Relaxed point defects in SiC (P63mc)

Each is one defect in a periodic cell, named by the atoms that it adds and removes. Nearby atoms may have rearranged, and its site needn't be the most stable one. Unless it was free, the lattice is the bulk crystal's, which may come from another functional.

Ti in place of one Si atom (C114Si113Ti), loosely relaxed in r2SCAN:
228
Lattice="10.7748 7.9982 0 -1.5393 13.3303 0 3.0785 0 15.1064" pbc="T T T"
Si 4.615 7.997 0
Si 7.696 7.97 0.01
Si 6.131 10.679 0.009
Si 9.26 10.679 0.009
Si -1.538 13.329 0.001
Si 7.696 13.333 0
C 0.009 1.775 0.635
C 1.538 4.444 0.626
C 4.615 4.443 0.629
C -0.001 7.112 0.629
C 3.076 7.109 0.628
C 6.149 7.104 0.636
C 9.242 7.103 0.636
C 1.536 9.774 0.629
C 4.607 9.773 0.634
C 7.695 9.777 0.6
C 0.001 12.44 0.628
C 3.078 12.442 0.626
C 6.154 12.452 0.635
C 9.236 12.451 0.636
C 1.543 15.107 0.629
C 4.618 15.113 0.628
C 7.695 15.111 0.629
C 6.156 17.775 0.626
C 9.237 17.771 0.63
Si 1.539 4.443 2.514
Si 4.617 4.443 2.516
Si 0 7.11 2.516
Si 3.078 7.109 2.516
Si 6.154 7.107 2.519
Si 9.238 7.107 2.519
Si 1.538 9.775 2.516
Si 4.614 9.775 2.518
Si 7.696 9.775 2.506
Si 10.778 9.774 2.519
Si 0.001 12.441 2.516
Si 3.079 12.442 2.514
Si 6.156 12.445 2.518
Si 9.236 12.445 2.519
Si 1.541 15.107 2.515
Si 4.618 15.109 2.515
Si 7.696 15.109 2.516
Si 6.157 17.774 2.514
Si 9.236 17.773 2.516
C 1.541 0.888 3.144
C 3.078 3.554 3.142
C 1.539 6.22 3.142
C 4.616 6.22 3.145
C 7.696 6.22 3.143
C 0 8.886 3.144
C 3.077 8.886 3.144
C 6.157 8.888 3.138
C 9.235 8.887 3.139
C 1.54 11.552 3.141
C 4.617 11.553 3.143
C 7.696 11.552 3.138
C 10.776 11.553 3.143
C 3.08 14.219 3.141
C 6.157 14.22 3.144
C 9.235 14.221 3.144
C 4.618 16.886 3.142
C 7.695 16.886 3.142
C 9.237 19.549 3.145
Si 1.541 0.888 5.03
Si 3.079 3.554 5.029
Si 1.54 6.22 5.029
Si 4.618 6.219 5.031
Si 7.696 6.22 5.03
Si 0 8.887 5.031
Si 3.079 8.886 5.03
Si 6.158 8.886 5.027
Si 9.235 8.886 5.029
Si 1.541 11.552 5.029
Si 4.619 11.552 5.03
Si 7.697 11.552 5.028
Si 10.776 11.553 5.03
Si 3.08 14.217 5.028
Si 6.158 14.219 5.031
Si 9.237 14.22 5.03
Si 4.618 16.884 5.03
Si 7.697 16.885 5.03
Si 9.237 19.55 5.031
C 1.541 2.665 5.654
C 4.619 2.664 5.654
C 3.079 5.331 5.655
C 6.157 5.331 5.655
C 1.54 7.997 5.655
C 4.619 7.997 5.653
C 7.695 7.997 5.652
C 10.776 7.997 5.654
C 0.002 10.664 5.655
C 3.08 10.663 5.654
C 6.158 10.663 5.654
C 9.236 10.663 5.653
C 1.543 13.328 5.652
C 4.62 13.329 5.655
C 7.698 13.329 5.654
C 10.776 13.332 5.653
C 6.158 15.996 5.655
C 9.236 15.997 5.656
C 7.697 18.663 5.655
Si 1.54 2.668 7.547
Si 4.618 2.665 7.547
Si 3.078 5.332 7.548
Si 6.157 5.331 7.548
Si 1.539 7.999 7.547
Si 4.617 7.997 7.547
Si 7.693 7.997 7.543
Si 10.775 7.998 7.547
Si 3.08 10.664 7.547
Si 6.157 10.663 7.548
Si 9.235 10.665 7.547
Si 1.543 13.329 7.543
Si 4.62 13.33 7.548
Si 7.698 13.332 7.547
Si 10.775 13.335 7.544
Si 6.158 15.998 7.549
Si 9.235 15.999 7.549
Si 7.696 18.664 7.548
Si 10.776 18.663 7.548
C 3.08 3.555 8.18
C 6.157 3.554 8.18
C 1.539 6.223 8.179
C 4.618 6.22 8.179
C 7.694 6.22 8.178
C 3.079 8.887 8.177
C 6.155 8.886 8.178
C 9.229 8.884 8.171
C 12.322 8.884 8.17
C 1.542 11.553 8.178
C 4.618 11.553 8.179
C 7.695 11.554 8.179
C 10.775 11.561 8.171
C 3.081 14.218 8.178
C 6.159 14.219 8.179
C 9.236 14.222 8.178
C 7.696 16.887 8.18
C 10.775 16.887 8.18
C 9.236 19.551 8.18
Si 3.079 3.556 10.067
Si 6.156 3.554 10.067
Si 1.539 6.225 10.066
Si 4.616 6.22 10.067
Si 7.693 6.219 10.065
Si 3.078 8.886 10.064
Si 6.152 8.885 10.066
Si 9.227 8.884 10.059
Si 12.321 8.884 10.058
Si 1.542 11.55 10.065
Si 4.618 11.552 10.067
Si 7.694 11.555 10.067
Si 10.774 11.563 10.059
Si 3.082 14.217 10.065
Si 6.159 14.22 10.066
Si 9.235 14.225 10.066
Si 7.696 16.888 10.067
Si 10.774 16.888 10.067
Si 9.235 19.552 10.068
C 10.774 9.777 10.609
C 3.084 1.777 10.692
C 4.618 4.443 10.695
C 7.693 4.443 10.694
C 3.079 7.111 10.694
C 6.154 7.108 10.695
C 9.232 7.106 10.694
C 1.541 9.774 10.694
C 4.614 9.775 10.693
C 7.689 9.776 10.692
C 3.079 12.441 10.694
C 6.155 12.443 10.694
C 9.231 12.448 10.693
C 12.316 12.447 10.694
C 4.62 15.107 10.694
C 7.696 15.112 10.694
C 10.775 15.111 10.695
C 9.235 17.775 10.696
C 10.778 20.436 10.693
Si 3.105 1.78 12.582
Si 4.62 4.444 12.584
Si 7.688 4.438 12.583
Si 3.084 7.116 12.582
Si 6.152 7.111 12.584
Si 9.221 7.087 12.583
Si 1.541 9.767 12.582
Si 4.608 9.779 12.582
Si 7.667 9.778 12.582
Ti 10.775 9.776 12.634
Si 3.079 12.439 12.583
Si 6.152 12.445 12.583
Si 9.219 12.468 12.582
Si 12.327 12.467 12.583
Si 4.627 15.106 12.582
Si 7.694 15.12 12.582
Si 10.775 15.112 12.584
Si 9.234 17.774 12.585
Si 10.786 20.417 12.582
C 4.64 2.665 13.207
C 6.155 5.335 13.207
C 9.221 5.316 13.207
C 3.089 5.35 13.207
C 4.616 8.006 13.207
C 7.692 7.999 13.212
C 3.072 10.663 13.207
C 6.134 10.666 13.207
C 1.541 13.331 13.212
C 4.615 13.331 13.208
C 10.773 13.336 13.212
C 7.682 13.352 13.207
C 6.157 15.998 13.207
C 9.236 15.999 13.207
C 12.319 15.993 13.207
C 10.784 18.645 13.207
C 10.773 7.867 13.252
C 9.119 10.733 13.251
C 12.428 10.734 13.252
Si 4.625 2.666 15.101
Si 3.08 5.337 15.101
Si 6.156 5.333 15.101
Si 9.231 5.329 15.101
Si 4.616 7.999 15.101
Si 3.077 10.663 15.102
Si 6.149 10.665 15.101
Si 4.617 13.331 15.102
Si 7.692 13.338 15.101
Si 6.157 15.998 15.1
Si 9.236 15.998 15.1
Si 12.315 15.996 15.101
Si 10.778 18.657 15.101

Cd in place of one Si atom (C54CdSi53, charge -2), loosely relaxed in r2SCAN:
108
Lattice="9.2355 0 0 4.6178 7.9982 0 0 0 15.1064" pbc="T T T"
Si 4.625 2.658 0.004
Si 7.728 2.675 0.017
Si 10.759 2.674 0.017
Si 6.185 5.339 0.019
Si 9.243 5.323 0.012
Si 12.298 5.337 0.018
Si 7.701 7.964 0.019
Si 10.78 7.961 0.018
C 3.08 1.772 0.623
C 6.165 1.771 0.621
C 4.622 4.442 0.623
C 7.695 4.437 0.628
C 10.784 4.437 0.628
C 9.239 7.112 0.628
C 9.246 2.014 0.721
C 6.35 6.992 0.722
C 12.122 6.98 0.722
Si 3.073 1.776 2.503
Si 6.163 1.776 2.503
Si 9.238 1.809 2.512
Si 7.703 4.45 2.513
Si 10.768 4.449 2.512
Si 4.618 4.452 2.502
Si 6.179 7.098 2.51
Si 9.236 7.103 2.515
Si 12.291 7.095 2.511
C 1.538 0.893 3.147
C 4.616 0.895 3.142
C 7.695 0.894 3.146
C 3.078 3.559 3.141
C 6.155 3.559 3.142
C 4.616 6.225 3.147
C 9.233 3.578 3.186
C 7.709 6.218 3.184
C 10.758 6.218 3.185
Si 1.536 0.898 5.018
Si 4.613 0.896 5.021
Si 7.691 0.898 5.017
Si 3.073 3.564 5.021
Si 6.153 3.565 5.021
Si 9.231 3.576 5.039
Si 4.613 6.228 5.018
Si 7.701 6.225 5.038
Si 10.76 6.224 5.039
C 3.073 0.014 5.66
C 6.148 0.014 5.66
C 9.228 0.013 5.654
C 4.611 2.679 5.658
C 7.688 2.68 5.66
C 10.769 2.679 5.66
C 6.15 5.344 5.66
C 9.228 5.345 5.682
C 12.307 5.343 5.66
Si 3.076 0.008 7.546
Si 6.152 0.008 7.545
Si 9.232 0.008 7.541
Si 4.614 2.674 7.549
Si 7.692 2.675 7.545
Si 10.771 2.675 7.546
Si 6.154 5.339 7.546
Si 9.231 5.34 7.544
Si 12.309 5.339 7.546
C 1.539 0.894 8.172
C 4.616 0.894 8.184
C 7.693 0.895 8.171
C 3.077 3.559 8.184
C 6.155 3.559 8.184
C 9.233 3.567 8.17
C 4.616 6.224 8.172
C 7.7 6.222 8.171
C 10.767 6.223 8.171
Si 1.538 0.888 10.063
Si 4.619 0.888 10.078
Si 7.7 0.888 10.062
Si 3.079 3.556 10.077
Si 6.159 3.556 10.077
Si 9.237 3.562 10.054
Si 4.619 6.224 10.063
Si 7.703 6.218 10.056
Si 10.771 6.218 10.055
C 9.239 1.801 10.648
C 12.295 7.094 10.649
C 3.081 1.773 10.697
C 6.163 1.773 10.697
C 4.622 4.442 10.696
C 7.703 4.442 10.69
C 10.775 4.442 10.69
C 6.182 7.094 10.651
C 9.239 7.103 10.691
Si 9.243 1.761 12.547
Si 6.154 7.107 12.55
Si 12.33 7.106 12.549
Si 3.077 1.766 12.601
Si 6.171 1.766 12.602
Si 4.624 4.446 12.601
Si 7.701 4.436 12.594
Si 10.783 4.436 12.594
Si 9.242 7.104 12.596
C 4.627 7.987 12.921
C 1.542 2.655 13.207
C 4.627 2.655 13.208
C 7.713 2.655 13.208
C 3.085 5.327 13.208
C 6.168 5.327 13.21
C 9.244 5.321 13.21
C 7.701 7.982 13.21
C 10.788 7.981 13.21
Cd 9.232 0.006 15.081

Cd in place of one Si atom (C54CdSi53, atomic moments summing to 1.2 μB), loosely relaxed in r2SCAN:
108
Lattice="9.2355 0 0 4.6178 7.9982 0 0 0 15.1064" pbc="T T T"
Cd 9.225 0.009 -0.001
Si 7.707 2.682 -0.001
Si 10.779 2.69 0
Si 3.062 5.302 0
Si 9.245 5.318 0.001
C 3.08 1.778 0.623
C 6.167 1.773 0.619
C 4.619 4.436 0.624
C 7.702 4.445 0.638
C 10.778 4.441 0.634
C 9.237 7.097 0.64
C 9.254 2.026 0.706
C 6.381 6.968 0.731
C 12.112 6.958 0.717
Si 3.079 1.777 2.513
Si 6.162 1.775 2.509
Si 9.239 1.806 2.535
Si 4.619 4.442 2.513
Si 7.701 4.444 2.527
Si 10.772 4.445 2.521
Si 9.238 7.106 2.534
Si 12.294 7.093 2.546
Si 6.178 7.096 2.562
C 1.538 0.893 3.144
C 4.619 0.893 3.141
C 7.698 0.89 3.141
C 3.078 3.558 3.141
C 6.156 3.555 3.141
C 4.615 6.22 3.146
C 9.235 3.579 3.179
C 7.713 6.213 3.181
C 10.756 6.212 3.181
Si 1.537 0.897 5.032
Si 4.615 0.897 5.029
Si 7.692 0.897 5.029
Si 3.075 3.562 5.029
Si 6.153 3.561 5.029
Si 9.232 3.571 5.049
Si 4.614 6.225 5.034
Si 7.699 6.224 5.051
Si 10.763 6.223 5.05
C 3.074 0.013 5.659
C 6.15 0.013 5.657
C 9.229 0.011 5.654
C 4.611 2.678 5.656
C 7.689 2.677 5.658
C 10.769 2.678 5.658
C 6.151 5.341 5.66
C 9.228 5.344 5.681
C 12.308 5.342 5.658
Si 3.076 0.009 7.547
Si 6.152 0.009 7.546
Si 9.232 0.008 7.544
Si 4.614 2.674 7.548
Si 7.691 2.675 7.546
Si 10.773 2.675 7.546
Si 6.153 5.338 7.548
Si 12.31 5.338 7.546
Si 9.231 5.341 7.551
C 1.538 0.895 8.173
C 4.616 0.894 8.182
C 7.694 0.894 8.172
C 3.077 3.56 8.181
C 6.154 3.559 8.182
C 9.234 3.563 8.174
C 4.615 6.225 8.172
C 7.696 6.225 8.175
C 10.771 6.225 8.174
Si 1.542 0.893 10.055
Si 4.618 0.89 10.068
Si 7.695 0.892 10.054
Si 3.078 3.557 10.066
Si 6.158 3.557 10.068
Si 9.236 3.566 10.053
Si 4.618 6.219 10.054
Si 7.703 6.219 10.055
Si 10.768 6.219 10.054
C 3.08 1.776 10.694
C 6.161 1.775 10.693
C 9.239 1.792 10.658
C 4.62 4.442 10.693
C 7.7 4.444 10.692
C 10.776 4.444 10.691
C 6.17 7.102 10.66
C 9.238 7.106 10.693
C 12.305 7.1 10.659
Si 9.242 1.802 12.544
Si 6.182 7.093 12.544
Si 12.298 7.091 12.544
Si 3.081 1.776 12.582
Si 6.164 1.774 12.581
Si 4.621 4.439 12.582
Si 7.703 4.44 12.581
Si 10.777 4.441 12.58
Si 9.241 7.103 12.582
C 4.623 7.996 12.925
C 1.546 2.663 13.206
C 4.627 2.657 13.207
C 7.705 2.661 13.208
C 3.084 5.323 13.207
C 6.164 5.325 13.209
C 9.242 5.325 13.211
C 7.702 7.99 13.207
C 10.783 7.989 13.208
Si 3.104 0.007 15.096
Si 4.625 2.657 15.101
Si 6.17 5.297 15.102
Si 10.767 7.99 15.1

Cd in place of one Si atom (C54CdSi53, charge +2), relaxed in r2SCAN:
108
Lattice="9.2355 0 0 4.6178 7.9982 0 0 0 15.1064" pbc="T T T"
C 9.228 1.794 0.35
C 3.073 1.781 0.622
C 6.155 1.78 0.617
C 4.616 4.444 0.623
C 7.694 4.452 0.616
C 10.774 4.456 0.621
C 6.153 7.114 0.626
C 9.233 7.113 0.627
C 12.307 7.108 0.626
Si 3.102 1.817 2.489
Si 6.138 1.806 2.486
Cd 9.226 1.778 2.532
Si 4.618 4.442 2.504
Si 7.674 4.459 2.492
Si 10.791 4.476 2.503
Si 6.15 7.061 2.498
Si 9.24 7.098 2.502
Si 12.295 7.066 2.506
C 3.076 3.565 3.145
C 6.157 3.559 3.143
C 4.612 6.215 3.148
C 7.462 0.724 3.243
C 4.618 0.867 3.167
C 9.248 3.831 3.221
C 7.708 6.227 3.161
C 10.763 6.225 3.157
C 1.789 0.731 3.266
Si 3.074 3.562 5.039
Si 6.15 3.56 5.038
Si 4.61 6.221 5.04
Si 10.767 6.226 5.045
Si 1.551 0.881 5.107
Si 4.611 0.896 5.064
Si 7.669 0.878 5.089
Si 9.23 3.579 5.072
Si 7.688 6.224 5.053
C 9.226 0.001 5.666
C 4.61 2.677 5.661
C 7.689 2.672 5.654
C 10.769 2.676 5.661
C 6.148 5.339 5.662
C 12.304 5.34 5.662
C 9.227 5.366 5.692
C 7.714 7.989 5.703
C 10.741 7.99 5.699
Si 3.079 0.001 7.588
Si 6.143 0.001 7.584
Si 9.228 0 7.569
Si 4.612 2.674 7.561
Si 7.689 2.672 7.559
Si 10.77 2.674 7.565
Si 6.149 5.335 7.561
Si 9.229 5.343 7.58
Si 12.307 5.337 7.561
C 1.533 0.893 8.187
C 4.611 0.898 8.197
C 7.69 0.892 8.184
C 3.073 3.559 8.182
C 6.152 3.558 8.181
C 9.229 3.558 8.182
C 4.612 6.222 8.184
C 7.686 6.221 8.197
C 10.772 6.222 8.197
Si 1.536 0.892 10.076
Si 4.614 0.892 10.078
Si 7.691 0.891 10.072
Si 3.076 3.557 10.07
Si 6.154 3.556 10.068
Si 9.232 3.558 10.071
Si 4.614 6.22 10.071
Si 7.693 6.223 10.077
Si 10.77 6.224 10.076
C 3.076 1.778 10.694
C 6.154 1.777 10.691
C 9.232 1.778 10.687
C 4.616 4.442 10.693
C 7.694 4.444 10.689
C 10.773 4.444 10.691
C 6.153 7.11 10.694
C 9.232 7.11 10.699
C 12.312 7.11 10.692
Si 3.088 1.771 12.574
Si 6.148 1.772 12.568
Si 9.233 1.781 12.571
Si 4.618 4.442 12.573
Si 7.695 4.453 12.567
Si 10.777 4.453 12.57
Si 6.166 7.103 12.575
Si 9.234 7.109 12.58
Si 12.305 7.102 12.573
C 1.547 2.668 13.172
C 4.619 2.661 13.204
C 7.687 2.67 13.164
C 3.082 5.327 13.204
C 6.159 5.329 13.205
C 9.238 5.328 13.203
C 4.618 7.991 13.176
C 7.697 7.994 13.21
C 10.777 7.993 13.206
Si 7.666 2.69 15.048
Si 1.567 2.696 15.063
Si 4.617 2.67 15.083
Si 3.083 5.33 15.084
Si 6.153 5.332 15.085
Si 9.237 5.337 15.086
Si 4.611 7.964 15.075
Si 7.698 7.996 15.094
Si 10.773 7.995 15.089

Cd in place of one Si atom (C54CdSi53, charge -1, atomic moments summing to 0.6 μB), relaxed in r2SCAN:
108
Lattice="9.2355 0 0 4.6178 7.9982 0 0 0 15.1064" pbc="T T T"
Si 7.728 2.673 0.01
Si 10.764 2.681 0.01
Si 9.249 5.315 0.004
Si 12.299 5.317 0.006
Si 10.783 7.98 0.001
C 3.082 1.776 0.623
C 6.172 1.771 0.622
C 4.622 4.436 0.624
C 7.702 4.442 0.634
C 10.784 4.437 0.631
C 9.238 7.098 0.64
C 9.257 2.004 0.725
C 6.381 6.968 0.74
C 12.129 6.965 0.734
Si 3.079 1.776 2.51
Si 6.167 1.774 2.509
Si 9.24 1.809 2.526
Si 4.621 4.444 2.51
Si 7.707 4.444 2.525
Si 10.771 4.447 2.519
Si 9.241 7.103 2.533
Si 12.294 7.094 2.539
Si 6.176 7.099 2.556
C 1.541 0.895 3.149
C 4.62 0.894 3.142
C 7.699 0.891 3.148
C 3.079 3.558 3.142
C 6.158 3.557 3.141
C 9.237 3.576 3.189
C 4.617 6.219 3.152
C 7.713 6.215 3.183
C 10.759 6.215 3.19
Si 1.539 0.899 5.03
Si 4.617 0.896 5.028
Si 7.694 0.897 5.027
Si 3.076 3.562 5.028
Si 6.157 3.561 5.027
Si 9.234 3.574 5.047
Si 4.615 6.225 5.033
Si 7.704 6.223 5.049
Si 10.763 6.222 5.05
C 3.076 0.012 5.66
C 6.152 0.012 5.661
C 9.232 0.01 5.655
C 4.614 2.677 5.657
C 7.691 2.678 5.661
C 10.772 2.679 5.661
C 6.154 5.341 5.661
C 9.23 5.344 5.683
C 12.309 5.341 5.662
Si 3.08 0.007 7.547
Si 6.156 0.006 7.548
Si 9.235 0.006 7.544
Si 4.617 2.673 7.549
Si 7.695 2.673 7.548
Si 10.775 2.674 7.549
Si 6.158 5.337 7.548
Si 9.235 5.338 7.549
Si 12.312 5.337 7.55
C 1.543 0.892 8.172
C 4.62 0.892 8.183
C 7.697 0.893 8.172
C 3.081 3.558 8.184
C 6.159 3.557 8.183
C 9.237 3.564 8.172
C 4.62 6.222 8.173
C 7.703 6.221 8.171
C 10.771 6.221 8.172
Si 1.543 0.887 10.059
Si 4.624 0.886 10.073
Si 7.703 0.887 10.059
Si 3.082 3.554 10.073
Si 6.164 3.553 10.072
Si 9.241 3.559 10.053
Si 4.622 6.221 10.059
Si 7.709 6.215 10.052
Si 10.775 6.216 10.054
C 9.243 1.797 10.65
C 6.186 7.092 10.649
C 3.085 1.772 10.695
C 6.166 1.772 10.696
C 4.626 4.44 10.694
C 7.706 4.44 10.69
C 10.779 4.441 10.691
C 9.243 7.102 10.692
C 12.301 7.093 10.652
Si 9.25 1.762 12.54
Si 6.16 7.102 12.535
Si 12.335 7.101 12.54
Si 3.081 1.771 12.589
Si 6.175 1.767 12.591
Si 4.625 4.441 12.589
Si 7.708 4.432 12.586
Si 10.786 4.434 12.587
Si 9.248 7.1 12.587
C 4.635 7.984 12.935
C 1.546 2.655 13.208
C 4.632 2.653 13.208
C 7.718 2.652 13.21
C 3.089 5.324 13.208
C 6.171 5.324 13.205
C 9.248 5.32 13.211
C 7.704 7.983 13.203
C 10.794 7.981 13.209
Si 3.099 0.002 15.095
Cd 9.226 0.01 15.075
Si 4.629 2.655 15.103
Si 6.174 5.303 15.101

Cd in place of one Si atom (C54CdSi53, charge +1, atomic moments summing to 1.8 μB), loosely relaxed in r2SCAN:
108
Lattice="9.2355 0 0 4.6178 7.9982 0 0 0 15.1064" pbc="T T T"
C 3.082 1.78 0.627
C 6.157 1.782 0.627
C 4.621 4.446 0.627
C 7.71 4.446 0.645
C 10.773 4.448 0.643
C 9.242 7.098 0.646
C 9.241 2.047 0.733
C 6.382 6.981 0.731
C 12.093 6.977 0.731
Si 3.082 1.782 2.522
Si 6.157 1.782 2.521
Si 4.62 4.447 2.521
Si 7.697 4.447 2.537
Si 10.778 4.448 2.532
Si 9.238 7.114 2.54
Si 9.236 1.799 2.575
Si 6.178 7.102 2.574
Si 12.299 7.105 2.573
C 1.541 0.896 3.15
C 4.618 0.897 3.144
C 3.08 3.561 3.143
C 6.156 3.56 3.144
C 4.618 6.226 3.148
C 7.694 0.897 3.151
C 9.236 3.583 3.174
C 7.713 6.218 3.177
C 10.758 6.217 3.176
Si 1.54 0.899 5.044
Si 4.616 0.9 5.036
Si 7.692 0.9 5.044
Si 3.078 3.564 5.036
Si 6.154 3.564 5.036
Si 4.617 6.228 5.043
Si 9.235 3.568 5.056
Si 7.699 6.228 5.056
Si 10.77 6.227 5.056
C 3.076 0.014 5.66
C 6.151 0.014 5.66
C 9.231 0.014 5.656
C 4.614 2.68 5.657
C 7.691 2.681 5.66
C 10.772 2.68 5.658
C 6.153 5.344 5.659
C 9.232 5.345 5.671
C 12.31 5.344 5.658
Si 3.079 0.01 7.549
Si 6.154 0.01 7.549
Si 9.234 0.009 7.547
Si 4.616 2.675 7.549
Si 7.692 2.676 7.549
Si 10.776 2.676 7.548
Si 6.155 5.339 7.548
Si 12.313 5.339 7.548
Si 9.234 5.341 7.55
C 1.541 0.895 8.172
C 4.618 0.895 8.181
C 7.696 0.895 8.172
C 3.079 3.561 8.18
C 6.157 3.561 8.181
C 9.237 3.562 8.174
C 4.618 6.225 8.172
C 7.7 6.225 8.172
C 10.774 6.225 8.173
Si 7.709 6.217 10.05
Si 1.548 0.893 10.05
Si 4.621 0.891 10.063
Si 7.694 0.893 10.05
Si 3.081 3.557 10.062
Si 6.16 3.557 10.063
Si 9.239 3.568 10.052
Si 4.621 6.218 10.05
Si 10.768 6.217 10.051
C 3.082 1.777 10.692
C 6.163 1.777 10.691
C 9.241 1.786 10.659
C 4.622 4.444 10.692
C 7.703 4.443 10.692
C 10.779 4.443 10.692
C 6.173 7.102 10.656
C 9.241 7.107 10.692
C 12.31 7.103 10.658
Si 9.243 1.818 12.538
Si 6.2 7.085 12.532
Si 12.284 7.084 12.536
Si 3.086 1.776 12.573
Si 6.161 1.776 12.571
Si 4.624 4.439 12.573
Si 7.706 4.442 12.575
Si 10.777 4.443 12.576
Si 9.242 7.103 12.575
C 4.627 7.99 12.91
C 1.547 2.661 13.208
C 4.626 2.66 13.207
C 7.705 2.659 13.207
C 3.086 5.325 13.208
C 6.167 5.325 13.207
C 9.244 5.326 13.211
C 7.706 7.992 13.206
C 10.783 7.993 13.207
Cd 0.005 0.002 15.094
Si 3.118 0.014 15.09
Si 6.131 0.015 15.09
Si 1.566 2.698 15.101
Si 4.62 2.667 15.097
Si 7.674 2.687 15.093
Si 3.066 5.296 15.1
Si 6.172 5.293 15.093
Si 9.246 5.325 15.102
